Relaxed structures from a DFT study of Li on Ga's site next to a vacancy of N in GaN (P63mc)

They can include metastable forms and reference structures, such as a clean host or a free molecule. Learned potentials proposed many of the starting structures, and made any amorphous part.

A periodic cell (Ga77LiN77, charge +1), relaxed in HSE06:
155
Lattice="11.1469 -2.7582 5.178 -1.5924 -8.2745 10.356 6.3697 -5.5163 -10.356" pbc="T T T"
N 7.967 -6.447 -8.408
Ga 6.351 -6.973 -7.627
N 9.557 -7.353 -5.801
N 12.735 -7.354 -5.815
N 6.375 -7.343 -5.798
N 4.779 -4.601 -5.818
Ga 6.328 -9.219 -5.185
Ga 11.157 -6.425 -5.166
Ga 9.58 -9.176 -5.138
Ga 4.739 -6.431 -5.149
Ga 7.989 -6.424 -5.138
N 6.383 -9.187 -3.228
N 9.556 -9.189 -3.209
N 12.732 -9.173 -3.219
N 15.905 -9.185 -3.236
N 4.775 -6.436 -3.213
N 7.96 -6.437 -3.208
N 11.141 -6.429 -3.217
N 3.196 -3.676 -3.227
N 6.368 -3.677 -3.225
Ga 14.306 -10.155 -2.584
Ga 4.777 -10.115 -2.616
Ga 7.96 -10.11 -2.587
Ga 11.154 -10.121 -2.59
Ga 6.369 -7.361 -2.584
Ga 12.725 -7.351 -2.579
Ga 9.558 -7.349 -2.573
Ga 15.892 -7.306 -2.588
Ga 4.789 -4.596 -2.586
Ga 7.962 -4.59 -2.586
N 6.368 -12.877 -0.631
N 4.779 -10.116 -0.648
N 7.958 -10.116 -0.639
N 11.145 -10.118 -0.639
N 14.329 -10.109 -0.632
N 3.183 -7.355 -0.633
N 6.364 -7.356 -0.636
N 9.553 -7.354 -0.62
N 12.734 -7.352 -0.618
N 4.773 -4.597 -0.632
N 7.957 -4.595 -0.636
N 11.145 -4.598 -0.623
N 3.181 -1.842 -0.632
Ga 7.967 -11.952 -0.009
Ga 11.155 -11.959 -0.006
Ga 14.357 -11.97 -0.017
Ga 4.774 -11.948 -0.012
Ga 6.366 -9.198 -0.008
Ga 9.553 -9.205 -0.014
Ga 12.735 -9.206 -0.011
Ga 4.775 -6.439 -0.004
Ga 7.951 -6.431 -0.012
Ga 11.142 -6.433 0.005
Ga 14.333 -6.431 -0.006
Ga 3.195 -3.672 -0.015
Ga 6.373 -3.669 -0.009
Ga 1.603 -0.915 -0.016
N 4.776 -11.962 1.95
N 7.97 -11.953 1.944
N 11.142 -11.956 1.948
N 3.188 -9.217 1.941
N 6.367 -9.198 1.944
N 9.55 -9.209 1.937
N 12.739 -9.207 1.947
N 1.591 -6.459 1.942
N 7.942 -6.431 1.939
N 3.184 -3.672 1.949
N 6.376 -3.669 1.945
N 9.544 -3.668 1.943
N 9.544 -14.716 1.955
N 14.324 -11.951 1.959
N 4.767 -6.435 1.952
N 11.141 -6.437 2.003
Ga 9.5 -7.385 2.536
Ga 12.775 -7.382 2.529
Ga 11.144 -4.549 2.527
Ga 9.562 -12.871 2.592
Ga 12.738 -12.868 2.583
Ga 6.393 -12.821 2.594
Ga 4.784 -10.118 2.589
Ga 7.959 -10.113 2.588
Ga 11.142 -10.123 2.584
Ga 14.33 -10.129 2.589
Ga 3.212 -7.412 2.591
Ga 6.364 -7.364 2.589
Ga 4.837 -4.605 2.597
Ga 7.965 -4.596 2.584
Ga 3.198 -1.833 2.618
Ga 6.373 -1.83 2.59
Ga 1.918 -4.806 2.73
N 14.328 -15.629 4.542
N 6.37 -12.877 4.539
N 9.552 -12.869 4.543
N 12.734 -12.871 4.54
N 1.596 -10.114 4.542
N 4.777 -10.117 4.538
N 7.955 -10.115 4.528
N 11.148 -10.114 4.529
N 3.181 -7.356 4.537
N 6.362 -7.358 4.527
N 9.519 -7.373 4.518
N 12.75 -7.365 4.54
N 4.776 -4.595 4.541
N 7.96 -4.592 4.528
N 11.143 -4.581 4.538
N 1.607 -4.599 4.558
Ga 11.122 -6.449 4.691
Ga 12.731 -14.705 5.171
Ga 14.332 -11.963 5.161
Ga 4.778 -11.949 5.183
Ga 7.966 -11.942 5.188
Ga 11.145 -11.95 5.184
Ga 3.189 -9.2 5.182
Ga 6.372 -9.192 5.181
Ga 9.549 -9.216 5.218
Ga 12.73 -9.219 5.161
Ga 1.58 -6.473 5.208
Ga 4.781 -6.443 5.187
Ga 7.937 -6.427 5.219
Ga 6.375 -3.673 5.19
Ga 9.529 -3.669 5.16
N 12.723 -14.706 7.128
N 7.951 -11.964 7.134
N 11.155 -11.962 7.135
N 9.562 -9.26 7.102
N 3.183 -9.195 7.132
N 6.367 -9.193 7.126
N 1.588 -6.436 7.142
N 4.756 -6.437 7.129
N 7.903 -6.391 7.102
Ga 9.55 -12.862 7.768
Ga 12.73 -12.869 7.767
Ga 1.6 -10.11 7.762
Ga 4.788 -10.105 7.764
Ga 7.984 -10.098 7.751
Ga 11.095 -10.111 7.772
Ga 3.186 -7.356 7.771
Ga -0.008 -7.347 7.767
Ga 6.387 -7.338 7.752
Li 9.268 -7.516 7.868
N 4.774 -10.111 9.719
N 7.961 -10.109 9.715
N 11.149 -10.117 9.725
N 3.182 -7.359 9.722
N 6.369 -7.352 9.715
N 9.564 -7.349 9.775
Ga 7.956 -11.935 10.339
Ga 11.149 -11.948 10.345
Ga 6.376 -9.186 10.343
Ga 9.552 -9.163 10.339
Ga 3.192 -9.191 10.355
N 11.158 -11.948 12.306
N 6.363 -9.191 12.304
N 9.552 -9.204 12.316
Ga 7.956 -10.099 12.937

A periodic cell (Ga77LiN77, charge -1), relaxed in HSE06:
155
Lattice="11.1469 -2.7582 5.178 -1.5924 -8.2745 10.356 6.3697 -5.5163 -10.356" pbc="T T T"
N 7.942 -6.407 -8.401
Ga 6.369 -7.352 -7.772
N 6.368 -7.357 -5.817
N 9.545 -7.352 -5.816
N 12.72 -7.35 -5.81
N 4.785 -4.594 -5.81
Ga 6.37 -9.198 -5.176
Ga 4.78 -6.438 -5.177
Ga 7.956 -6.438 -5.179
Ga 11.143 -6.435 -5.181
N 6.374 -9.194 -3.234
N 9.559 -9.192 -3.228
N 12.746 -9.19 -3.229
N 15.943 -9.163 -3.224
N 4.778 -6.439 -3.223
N 7.965 -6.435 -3.225
N 11.159 -6.436 -3.225
N 3.186 -3.68 -3.225
N 6.369 -3.678 -3.21
Ga 4.775 -10.116 -2.552
Ga 7.96 -10.116 -2.589
Ga 11.152 -10.11 -2.592
Ga 14.344 -10.096 -2.595
Ga 6.372 -7.365 -2.581
Ga 9.561 -7.355 -2.589
Ga 12.761 -7.353 -2.595
Ga 15.991 -7.318 -2.594
Ga 4.775 -4.602 -2.581
Ga 7.964 -4.599 -2.582
N 6.433 -12.908 -0.654
N 4.777 -10.042 -0.654
N 7.969 -10.111 -0.638
N 11.153 -10.109 -0.638
N 14.336 -10.109 -0.641
N 9.561 -7.353 -0.636
N 12.746 -7.353 -0.639
N 3.172 -7.346 -0.631
N 6.385 -7.346 -0.63
N 4.779 -4.603 -0.63
N 7.966 -4.594 -0.633
N 11.148 -4.596 -0.641
N 3.189 -1.857 -0.63
Li 4.776 -11.954 -0.245
Ga 7.929 -11.966 -0.019
Ga 11.15 -11.952 -0.001
Ga 14.336 -11.952 0
Ga 3.211 -9.219 -0.02
Ga 6.342 -9.219 -0.019
Ga 9.55 -9.198 -0.005
Ga 12.743 -9.193 -0.001
Ga 4.778 -6.45 -0.006
Ga 7.965 -6.436 0.002
Ga 11.151 -6.434 -0.002
Ga 14.334 -6.432 0
Ga 3.184 -3.681 0
Ga 6.37 -3.678 0.003
Ga 1.587 -0.885 -0.019
N 14.323 -11.952 1.943
N 9.552 -3.685 1.945
N 9.546 -14.708 1.952
N 7.922 -11.952 1.954
N 11.131 -11.952 1.953
N 3.2 -9.227 1.954
N 6.351 -9.228 1.955
N 9.549 -9.197 1.951
N 12.738 -9.195 1.952
N 1.596 -6.445 1.954
N 4.776 -6.442 1.953
N 7.954 -6.447 1.956
N 11.146 -6.44 1.951
N 3.18 -3.672 1.956
N 6.368 -3.678 1.956
Ga 9.532 -12.871 2.583
Ga 12.736 -12.874 2.589
Ga 6.301 -12.835 2.583
Ga 4.775 -10.19 2.584
Ga 7.956 -10.117 2.582
Ga 11.144 -10.115 2.587
Ga 14.331 -10.123 2.596
Ga 3.192 -7.374 2.584
Ga 6.36 -7.375 2.585
Ga 9.553 -7.357 2.588
Ga 12.738 -7.356 2.59
Ga 1.593 -4.601 2.587
Ga 4.775 -4.598 2.588
Ga 7.964 -4.599 2.596
Ga 11.145 -4.593 2.591
Ga 3.172 -1.824 2.585
Ga 6.37 -1.833 2.594
N 14.266 -15.666 4.524
N 6.358 -12.867 4.545
N 9.545 -12.869 4.539
N 12.731 -12.869 4.54
N 1.591 -10.113 4.539
N 4.774 -10.125 4.546
N 7.96 -10.113 4.54
N 11.142 -10.114 4.54
N 3.185 -7.361 4.537
N 6.365 -7.365 4.541
N 9.554 -7.359 4.541
N 12.735 -7.356 4.543
N 1.593 -4.599 4.537
N 4.776 -4.599 4.541
N 7.956 -4.615 4.547
N 11.145 -4.602 4.541
Ga 12.77 -14.724 5.158
Ga 4.775 -11.954 5.2
Ga 7.958 -11.951 5.174
Ga 11.15 -11.957 5.17
Ga 3.181 -9.196 5.178
Ga 6.368 -9.198 5.175
Ga 9.554 -9.195 5.175
Ga 12.737 -9.195 5.176
Ga 1.591 -6.438 5.178
Ga 4.776 -6.437 5.176
Ga 7.96 -6.439 5.174
Ga 11.145 -6.428 5.173
Ga 3.184 -3.677 5.175
Ga 6.376 -3.673 5.168
Ga 9.558 -3.643 5.158
N 12.777 -14.709 7.132
N 7.961 -11.952 7.128
N 11.149 -11.954 7.127
N 3.184 -9.194 7.132
N 6.369 -9.193 7.129
N 9.555 -9.194 7.128
N 1.596 -6.434 7.12
N 4.779 -6.434 7.128
N 7.968 -6.427 7.13
N 11.148 -6.435 7.129
Ga 9.557 -12.871 7.765
Ga 12.743 -12.874 7.761
Ga 1.585 -10.11 7.776
Ga 4.775 -10.109 7.774
Ga 7.963 -10.112 7.768
Ga 11.147 -10.116 7.767
Ga -0.002 -7.355 7.804
Ga 3.179 -7.35 7.774
Ga 9.556 -7.355 7.767
Ga 6.372 -7.349 7.766
N 4.777 -10.113 9.722
N 7.964 -10.111 9.716
N 11.146 -10.113 9.715
N 3.202 -7.35 9.724
N 6.376 -7.353 9.715
N 9.557 -7.356 9.715
Ga 7.964 -11.948 10.36
Ga 11.146 -11.95 10.359
Ga 3.177 -9.19 10.351
Ga 6.371 -9.192 10.358
Ga 9.555 -9.194 10.372
N 11.145 -11.958 12.3
N 6.362 -9.191 12.3
N 9.552 -9.196 12.309
Ga 7.96 -10.114 12.983

A periodic cell (Ga77LiN77, charge +1), relaxed in DD-r2SCAN (18.4% exact exchange):
155
Lattice="11.0986 -2.7462 5.1569 -1.5855 -8.2385 10.3138 6.342 -5.4924 -10.3138" pbc="T T T"
N 7.932 -6.419 -8.374
Ga 6.324 -6.95 -7.597
N 6.348 -7.312 -5.774
N 9.516 -7.321 -5.778
N 12.68 -7.322 -5.791
N 4.76 -4.582 -5.793
Ga 6.303 -9.178 -5.162
Ga 9.539 -9.136 -5.117
Ga 4.719 -6.404 -5.127
Ga 7.955 -6.396 -5.117
Ga 11.109 -6.397 -5.145
N 6.357 -9.147 -3.214
N 9.516 -9.149 -3.196
N 12.678 -9.132 -3.206
N 15.837 -9.146 -3.223
N 4.755 -6.408 -3.2
N 7.927 -6.408 -3.195
N 11.093 -6.401 -3.203
N 3.183 -3.66 -3.213
N 6.341 -3.661 -3.212
Ga 4.757 -10.071 -2.605
Ga 7.927 -10.066 -2.575
Ga 11.107 -10.077 -2.579
Ga 14.244 -10.109 -2.572
Ga 6.342 -7.329 -2.573
Ga 9.517 -7.317 -2.562
Ga 12.671 -7.319 -2.568
Ga 15.825 -7.275 -2.577
Ga 4.769 -4.577 -2.575
Ga 7.928 -4.569 -2.574
N 6.341 -12.821 -0.628
N 4.759 -10.072 -0.646
N 7.925 -10.073 -0.636
N 11.098 -10.074 -0.636
N 14.267 -10.065 -0.629
N 3.17 -7.323 -0.63
N 6.337 -7.324 -0.633
N 9.513 -7.322 -0.617
N 12.68 -7.319 -0.615
N 4.753 -4.576 -0.629
N 7.924 -4.575 -0.633
N 11.097 -4.578 -0.621
N 3.168 -1.834 -0.629
Ga 4.754 -11.896 -0.011
Ga 7.933 -11.9 -0.008
Ga 11.107 -11.907 -0.006
Ga 14.295 -11.917 -0.018
Ga 6.339 -9.158 -0.008
Ga 9.513 -9.165 -0.013
Ga 12.681 -9.165 -0.01
Ga 4.755 -6.411 -0.003
Ga 7.917 -6.403 -0.011
Ga 11.095 -6.404 0.007
Ga 14.272 -6.403 -0.005
Ga 3.182 -3.656 -0.013
Ga 6.346 -3.653 -0.008
Ga 1.597 -0.91 -0.015
N 9.503 -14.652 1.947
N 4.756 -11.911 1.942
N 7.936 -11.902 1.936
N 11.095 -11.904 1.94
N 3.175 -9.176 1.933
N 6.34 -9.158 1.936
N 9.509 -9.169 1.929
N 12.684 -9.166 1.94
N 1.585 -6.431 1.935
N 4.747 -6.407 1.945
N 7.908 -6.403 1.931
N 3.17 -3.655 1.941
N 6.348 -3.653 1.937
N 9.503 -3.652 1.936
N 14.263 -11.899 1.951
N 11.094 -6.409 1.995
Ga 9.46 -7.353 2.526
Ga 12.72 -7.349 2.521
Ga 11.096 -4.529 2.518
Ga 6.366 -12.767 2.584
Ga 9.521 -12.815 2.582
Ga 12.684 -12.812 2.573
Ga 4.764 -10.074 2.579
Ga 7.925 -10.07 2.578
Ga 11.094 -10.079 2.573
Ga 14.269 -10.085 2.579
Ga 3.198 -7.38 2.581
Ga 6.337 -7.332 2.579
Ga 4.816 -4.585 2.587
Ga 7.931 -4.575 2.574
Ga 3.185 -1.825 2.607
Ga 6.346 -1.822 2.58
Ga 1.905 -4.783 2.717
N 14.266 -15.561 4.524
N 6.343 -12.821 4.521
N 9.512 -12.813 4.525
N 12.68 -12.816 4.521
N 1.59 -10.071 4.524
N 4.757 -10.073 4.519
N 7.921 -10.071 4.509
N 11.1 -10.07 4.51
N 3.168 -7.324 4.519
N 6.335 -7.327 4.509
N 9.478 -7.341 4.5
N 12.696 -7.332 4.523
N 1.601 -4.578 4.54
N 4.756 -4.575 4.523
N 7.926 -4.572 4.51
N 11.095 -4.561 4.521
Ga 11.074 -6.42 4.679
Ga 14.271 -11.911 5.14
Ga 12.676 -9.179 5.141
Ga 9.488 -3.653 5.14
Ga 12.677 -14.641 5.15
Ga 4.759 -11.897 5.162
Ga 7.932 -11.89 5.168
Ga 11.098 -11.898 5.164
Ga 3.176 -9.16 5.161
Ga 6.346 -9.152 5.16
Ga 9.508 -9.176 5.197
Ga 1.574 -6.444 5.187
Ga 4.761 -6.415 5.166
Ga 7.903 -6.4 5.197
Ga 6.348 -3.657 5.17
N 12.669 -14.643 7.099
N 7.917 -11.911 7.105
N 11.108 -11.911 7.107
N 3.17 -9.155 7.103
N 6.34 -9.153 7.097
N 9.523 -9.221 7.072
N 1.582 -6.407 7.113
N 4.737 -6.409 7.1
N 7.868 -6.362 7.072
Ga 9.509 -12.806 7.738
Ga 12.676 -12.814 7.736
Ga 1.594 -10.066 7.732
Ga 4.768 -10.061 7.733
Ga 7.95 -10.053 7.721
Ga 11.049 -10.067 7.741
Ga -0.007 -7.315 7.736
Ga 3.173 -7.324 7.74
Ga 6.361 -7.307 7.722
Li 9.238 -7.478 7.832
N 4.754 -10.067 9.679
N 7.928 -10.065 9.675
N 11.101 -10.073 9.685
N 3.169 -7.327 9.682
N 6.342 -7.32 9.676
N 9.525 -7.317 9.737
Ga 7.922 -11.883 10.298
Ga 11.102 -11.897 10.304
Ga 3.179 -9.151 10.314
Ga 6.349 -9.146 10.302
Ga 9.512 -9.123 10.296
N 11.11 -11.896 12.257
N 6.336 -9.151 12.254
N 9.512 -9.164 12.265
Ga 7.923 -10.055 12.885

A periodic cell (Ga77LiN77, charge -1), relaxed in DD-r2SCAN (18.4% exact exchange):
155
Lattice="11.0986 -2.7462 5.1569 -1.5855 -8.2385 10.3138 6.342 -5.4924 -10.3138" pbc="T T T"
N 7.906 -6.377 -8.366
Ga 6.341 -7.32 -7.74
N 6.339 -7.325 -5.793
N 9.503 -7.319 -5.792
N 12.663 -7.317 -5.786
N 4.764 -4.573 -5.787
Ga 6.341 -9.157 -5.154
Ga 4.758 -6.409 -5.156
Ga 7.92 -6.408 -5.158
Ga 11.093 -6.406 -5.159
N 6.345 -9.154 -3.221
N 9.517 -9.151 -3.214
N 12.69 -9.15 -3.216
N 15.873 -9.122 -3.21
N 4.757 -6.41 -3.21
N 7.93 -6.406 -3.212
N 11.11 -6.407 -3.212
N 3.172 -3.663 -3.212
N 6.341 -3.661 -3.196
Ga 7.924 -10.072 -2.578
Ga 11.103 -10.066 -2.581
Ga 14.282 -10.051 -2.584
Ga 6.344 -7.332 -2.57
Ga 9.519 -7.322 -2.579
Ga 12.706 -7.321 -2.584
Ga 15.925 -7.283 -2.585
Ga 4.753 -4.581 -2.569
Ga 7.929 -4.579 -2.571
Ga 4.753 -10.072 -2.541
N 6.406 -12.853 -0.652
N 4.755 -9.996 -0.652
N 7.935 -10.066 -0.635
N 11.104 -10.065 -0.635
N 14.274 -10.065 -0.639
N 3.158 -7.313 -0.628
N 6.357 -7.313 -0.627
N 9.519 -7.32 -0.634
N 12.69 -7.32 -0.637
N 4.758 -4.583 -0.626
N 7.931 -4.573 -0.63
N 11.099 -4.575 -0.639
N 3.174 -1.848 -0.627
Li 4.755 -11.901 -0.239
Ga 7.895 -11.913 -0.018
Ga 11.101 -11.899 0
Ga 14.273 -11.9 0.001
Ga 3.195 -9.178 -0.019
Ga 6.315 -9.178 -0.018
Ga 9.509 -9.157 -0.005
Ga 12.687 -9.152 -0.001
Ga 4.757 -6.421 -0.005
Ga 7.93 -6.407 0.003
Ga 11.102 -6.405 -0.001
Ga 14.271 -6.404 0
Ga 3.17 -3.665 0.001
Ga 6.341 -3.661 0.004
Ga 1.579 -0.882 -0.017
N 9.503 -14.644 1.944
N 7.885 -11.899 1.947
N 11.082 -11.899 1.946
N 14.26 -11.899 1.935
N 3.186 -9.187 1.946
N 6.322 -9.188 1.947
N 9.508 -9.156 1.943
N 12.683 -9.155 1.944
N 1.589 -6.417 1.946
N 4.754 -6.413 1.945
N 7.919 -6.419 1.949
N 11.097 -6.411 1.943
N 3.165 -3.655 1.948
N 6.339 -3.662 1.949
N 9.51 -3.669 1.938
Ga 6.269 -12.777 2.572
Ga 9.489 -12.814 2.573
Ga 12.68 -12.817 2.579
Ga 4.753 -10.151 2.572
Ga 7.921 -10.072 2.572
Ga 11.095 -10.07 2.577
Ga 14.268 -10.078 2.586
Ga 3.178 -7.343 2.574
Ga 6.331 -7.343 2.575
Ga 9.511 -7.324 2.578
Ga 12.683 -7.324 2.58
Ga 1.585 -4.581 2.577
Ga 4.754 -4.577 2.578
Ga 7.929 -4.578 2.586
Ga 11.096 -4.572 2.581
Ga 3.157 -1.815 2.575
Ga 6.341 -1.825 2.584
N 14.202 -15.599 4.505
N 6.329 -12.81 4.526
N 9.502 -12.812 4.521
N 12.675 -12.812 4.521
N 1.584 -10.068 4.52
N 4.752 -10.081 4.526
N 7.924 -10.069 4.521
N 11.093 -10.069 4.522
N 3.171 -7.328 4.519
N 6.336 -7.332 4.522
N 9.511 -7.327 4.523
N 12.679 -7.324 4.525
N 1.586 -4.578 4.519
N 4.754 -4.578 4.523
N 7.921 -4.595 4.528
N 11.096 -4.582 4.523
Ga 12.713 -14.659 5.138
Ga 11.1 -11.904 5.149
Ga 6.348 -3.657 5.148
Ga 9.516 -3.627 5.139
Ga 4.753 -11.901 5.181
Ga 7.922 -11.898 5.153
Ga 3.167 -9.155 5.157
Ga 6.339 -9.158 5.154
Ga 9.511 -9.155 5.154
Ga 12.681 -9.155 5.156
Ga 1.583 -6.41 5.158
Ga 4.754 -6.409 5.155
Ga 7.924 -6.411 5.154
Ga 11.096 -6.4 5.153
Ga 3.169 -3.661 5.154
N 12.722 -14.645 7.103
N 7.926 -11.9 7.099
N 11.1 -11.902 7.098
N 3.169 -9.153 7.103
N 6.34 -9.152 7.1
N 9.512 -9.154 7.099
N 1.589 -6.405 7.091
N 4.758 -6.406 7.099
N 7.933 -6.398 7.101
N 11.099 -6.407 7.101
Ga 9.514 -12.814 7.733
Ga 12.686 -12.817 7.73
Ga 1.577 -10.065 7.744
Ga 4.753 -10.064 7.743
Ga 7.927 -10.068 7.737
Ga 11.097 -10.071 7.736
Ga 3.164 -7.317 7.743
Ga 6.344 -7.317 7.734
Ga 9.514 -7.322 7.736
Ga -0.003 -7.322 7.773
N 4.756 -10.068 9.683
N 7.928 -10.067 9.676
N 11.097 -10.069 9.676
N 3.188 -7.317 9.685
N 6.347 -7.32 9.675
N 9.515 -7.324 9.676
Ga 7.929 -11.896 10.319
Ga 11.097 -11.897 10.317
Ga 6.343 -9.151 10.317
Ga 9.512 -9.153 10.33
Ga 3.162 -9.149 10.31
N 11.096 -11.905 12.25
N 6.334 -9.151 12.25
N 9.51 -9.155 12.258
Ga 7.925 -10.069 12.93

A periodic cell (Ga77LiN77, charge +1), relaxed in r2SCAN:
155
Lattice="11.1433 -2.7573 5.1844 -1.5919 -8.2718 10.3687 6.3676 -5.5145 -10.3687" pbc="T T T"
N 7.965 -6.445 -8.42
Ga 6.35 -6.991 -7.641
N 9.555 -7.35 -5.81
N 12.732 -7.351 -5.823
N 6.373 -7.341 -5.804
N 4.778 -4.599 -5.824
Ga 6.328 -9.216 -5.19
Ga 4.738 -6.43 -5.155
Ga 11.154 -6.422 -5.172
Ga 9.578 -9.174 -5.145
Ga 7.987 -6.422 -5.145
N 6.382 -9.184 -3.232
N 9.554 -9.186 -3.215
N 12.729 -9.169 -3.224
N 15.9 -9.185 -3.242
N 4.774 -6.434 -3.219
N 7.958 -6.434 -3.214
N 11.138 -6.427 -3.222
N 3.194 -3.675 -3.231
N 6.366 -3.675 -3.229
Ga 14.301 -10.151 -2.585
Ga 4.776 -10.111 -2.617
Ga 7.958 -10.107 -2.588
Ga 11.151 -10.117 -2.592
Ga 6.368 -7.359 -2.587
Ga 9.555 -7.347 -2.576
Ga 12.722 -7.349 -2.581
Ga 15.891 -7.306 -2.588
Ga 4.787 -4.595 -2.588
Ga 7.96 -4.588 -2.587
N 6.367 -12.872 -0.633
N 4.778 -10.112 -0.649
N 7.957 -10.113 -0.64
N 11.142 -10.114 -0.641
N 14.324 -10.106 -0.634
N 3.183 -7.352 -0.635
N 6.363 -7.353 -0.637
N 9.55 -7.352 -0.623
N 12.731 -7.349 -0.622
N 4.773 -4.595 -0.633
N 7.956 -4.593 -0.637
N 11.141 -4.596 -0.627
N 3.182 -1.841 -0.633
Ga 11.153 -11.955 -0.005
Ga 14.354 -11.966 -0.016
Ga 4.773 -11.944 -0.01
Ga 7.965 -11.949 -0.007
Ga 6.365 -9.195 -0.006
Ga 9.551 -9.202 -0.012
Ga 12.732 -9.202 -0.009
Ga 4.775 -6.437 -0.002
Ga 7.95 -6.429 -0.01
Ga 11.139 -6.43 0.004
Ga 14.328 -6.429 -0.004
Ga 3.195 -3.67 -0.013
Ga 6.372 -3.668 -0.008
Ga 1.604 -0.914 -0.014
N 7.967 -11.951 1.946
N 11.139 -11.952 1.949
N 3.187 -9.211 1.943
N 6.366 -9.195 1.945
N 9.548 -9.206 1.94
N 12.735 -9.203 1.949
N 1.59 -6.457 1.944
N 7.941 -6.429 1.942
N 3.182 -3.669 1.95
N 6.372 -3.668 1.947
N 9.542 -3.667 1.945
N 9.542 -14.71 1.956
N 4.775 -11.957 1.952
N 14.32 -11.947 1.96
N 4.767 -6.433 1.954
N 11.138 -6.435 1.997
Ga 9.502 -7.381 2.542
Ga 12.768 -7.377 2.535
Ga 11.14 -4.552 2.532
Ga 9.559 -12.866 2.597
Ga 12.735 -12.864 2.588
Ga 6.389 -12.819 2.6
Ga 4.783 -10.113 2.594
Ga 7.957 -10.11 2.593
Ga 11.139 -10.12 2.588
Ga 14.326 -10.125 2.593
Ga 3.211 -7.406 2.597
Ga 6.364 -7.362 2.594
Ga 4.833 -4.605 2.603
Ga 7.962 -4.594 2.589
Ga 3.198 -1.832 2.622
Ga 6.372 -1.829 2.594
Ga 1.902 -4.795 2.728
N 14.324 -15.624 4.547
N 6.369 -12.871 4.545
N 9.55 -12.864 4.548
N 12.732 -12.868 4.545
N 1.596 -10.111 4.547
N 4.776 -10.113 4.543
N 7.954 -10.112 4.533
N 11.145 -10.111 4.534
N 3.181 -7.354 4.543
N 6.361 -7.356 4.532
N 9.516 -7.371 4.526
N 12.747 -7.362 4.546
N 4.776 -4.594 4.547
N 7.958 -4.591 4.533
N 11.14 -4.579 4.544
N 1.607 -4.597 4.564
Ga 11.119 -6.447 4.727
Ga 12.729 -14.701 5.179
Ga 14.329 -11.959 5.169
Ga 4.777 -11.945 5.191
Ga 7.964 -11.938 5.196
Ga 11.143 -11.947 5.192
Ga 3.188 -9.197 5.19
Ga 6.371 -9.189 5.189
Ga 9.547 -9.215 5.226
Ga 12.727 -9.217 5.17
Ga 1.58 -6.471 5.214
Ga 4.78 -6.441 5.195
Ga 7.934 -6.424 5.227
Ga 6.374 -3.672 5.198
Ga 9.527 -3.668 5.168
N 12.722 -14.703 7.136
N 7.949 -11.958 7.142
N 11.153 -11.959 7.143
N 9.562 -9.256 7.11
N 3.183 -9.192 7.14
N 6.366 -9.189 7.135
N 1.588 -6.434 7.149
N 4.756 -6.435 7.138
N 7.903 -6.389 7.11
Ga 9.548 -12.858 7.779
Ga 12.728 -12.866 7.779
Ga 1.6 -10.107 7.774
Ga 4.787 -10.101 7.776
Ga 7.983 -10.093 7.763
Ga 11.093 -10.109 7.783
Ga 3.186 -7.354 7.782
Ga -0.008 -7.345 7.778
Ga 6.388 -7.336 7.764
Li 9.283 -7.503 7.871
N 4.774 -10.108 9.73
N 7.96 -10.105 9.726
N 11.145 -10.114 9.736
N 3.183 -7.356 9.733
N 6.369 -7.35 9.726
N 9.563 -7.346 9.783
Ga 7.954 -11.931 10.353
Ga 11.146 -11.945 10.36
Ga 3.192 -9.188 10.369
Ga 6.375 -9.183 10.358
Ga 9.551 -9.159 10.352
N 11.154 -11.944 12.321
N 6.362 -9.188 12.318
N 9.55 -9.201 12.33
Ga 7.955 -10.096 12.954
